Relaxed surfaces of N3Sc8B8Br (P3m1)

Miller indices refer to the conventional cell with roughly a = 3.2 Å, c = 25.8 Å. A slab's termination, or an adsorbate's site, needn't be the most stable one. Unless it was free, the lattice is the bulk crystal's, which may come from another functional.

A (0001) slab (16 B, 2 Br, 6 N and 16 Sc atoms), relaxed in r2SCAN with the first 26 atoms held:
40
Lattice="3.1842 0 0 0 5.5151 0 0 0 40.8208" pbc="T T F"
Sc 0 0 12.997
Sc 1.592 2.758 12.997
B 1.592 0.919 14.704
B 0 1.838 14.74
B 0 3.677 14.704
B 1.592 4.596 14.74
Sc 0 0 16.561
Sc 1.592 2.758 16.561
N 1.592 0.919 17.799
N 0 3.677 17.799
Sc 0 1.838 19.128
Sc 1.592 4.596 19.128
N 0 0 20.409
N 1.592 2.758 20.409
Sc 1.592 0.919 21.691
Sc 0 3.677 21.691
N 0 1.838 23.02
N 1.592 4.596 23.02
Sc 0 0 24.259
Sc 1.592 2.758 24.259
B 1.592 0.919 26.079
B 0 1.838 26.115
B 0 3.677 26.079
B 1.592 4.596 26.115
Sc 0 0 27.824
Sc 1.592 2.758 27.824
Br 1.592 4.519 7.525
Sc 0 5.509 9.534
Sc 1.592 2.766 9.565
B 1.592 0.918 11.201
B 0 1.837 11.2
B 0 3.682 11.198
B 1.592 4.603 11.214
B 1.592 0.925 29.626
B 0 1.846 29.602
B 0 3.675 29.624
B 1.592 4.594 29.614
Sc 0 0.008 31.254
Sc 1.592 2.752 31.288
Br 0 1.761 33.295

A (10-10) slab (32 B, 4 Br, 12 N and 32 Sc atoms), relaxed in r2SCAN with the first 46 atoms held:
80
Lattice="3.1842 0 0 0 25.9208 0 0 0 29.607" pbc="T T F"
Sc 1.592 1.281 12.046
B 1.592 5.669 12.046
B 1.592 9.219 12.046
B 1.592 16.707 12.046
B 1.592 20.215 12.046
N 1.592 23.31 12.046
N 0 0 12.965
Sc 0 3.849 12.965
Sc 0 7.414 12.965
Sc 0 10.834 12.965
Sc 0 15.088 12.965
Sc 0 18.508 12.965
Sc 0 22.072 12.965
N 1.592 2.61 13.884
B 1.592 5.705 13.884
B 1.592 9.188 13.884
Br 1.592 12.961 13.884
B 1.592 16.727 13.884
B 1.592 20.251 13.884
Sc 1.592 24.639 13.884
Sc 0 1.281 14.804
B 0 5.669 14.804
B 0 9.219 14.804
B 0 16.707 14.804
B 0 20.215 14.804
N 0 23.31 14.804
N 1.592 0 15.723
Sc 1.592 3.849 15.723
Sc 1.592 7.414 15.723
Sc 1.592 10.834 15.723
Sc 1.592 15.088 15.723
Sc 1.592 18.508 15.723
Sc 1.592 22.072 15.723
N 0 2.61 16.642
B 0 5.705 16.642
B 0 9.188 16.642
Br 0 12.961 16.642
B 0 16.727 16.642
B 0 20.251 16.642
Sc 0 24.639 16.642
Sc 1.592 1.281 17.561
B 1.592 5.669 17.561
B 1.592 9.219 17.561
B 1.592 16.707 17.561
B 1.592 20.215 17.561
N 1.592 23.31 17.561
Sc 0 3.858 7.644
N 1.592 2.616 8.409
B 1.592 5.538 8.564
B 0 5.656 9.308
Sc 0 1.267 9.379
N 1.592 0.016 10.239
Sc 1.592 7.468 10.217
Sc 1.592 3.845 10.302
N 0 2.567 11.118
B 0 5.735 11.162
Sc 0 24.617 11.183
B 0 9.072 11.31
B 0 16.737 11.509
B 0 20.218 11.523
Sc 0 10.864 18.439
Sc 0 22.021 18.425
Sc 0 7.307 18.527
Sc 0 15.054 18.527
Sc 0 18.478 18.474
N 0 25.876 18.474
Sc 1.592 24.605 19.303
B 1.592 9.252 19.393
B 1.592 16.719 19.421
B 1.592 20.279 19.366
Br 1.592 12.943 19.627
B 0 9.412 20.217
B 0 20.17 20.236
B 0 16.673 20.303
N 0 23.261 20.316
Sc 1.592 22.052 21.03
Sc 1.592 18.538 21.115
Sc 1.592 10.65 21.335
Sc 1.592 15.137 21.332
Br 0 13.059 22.719
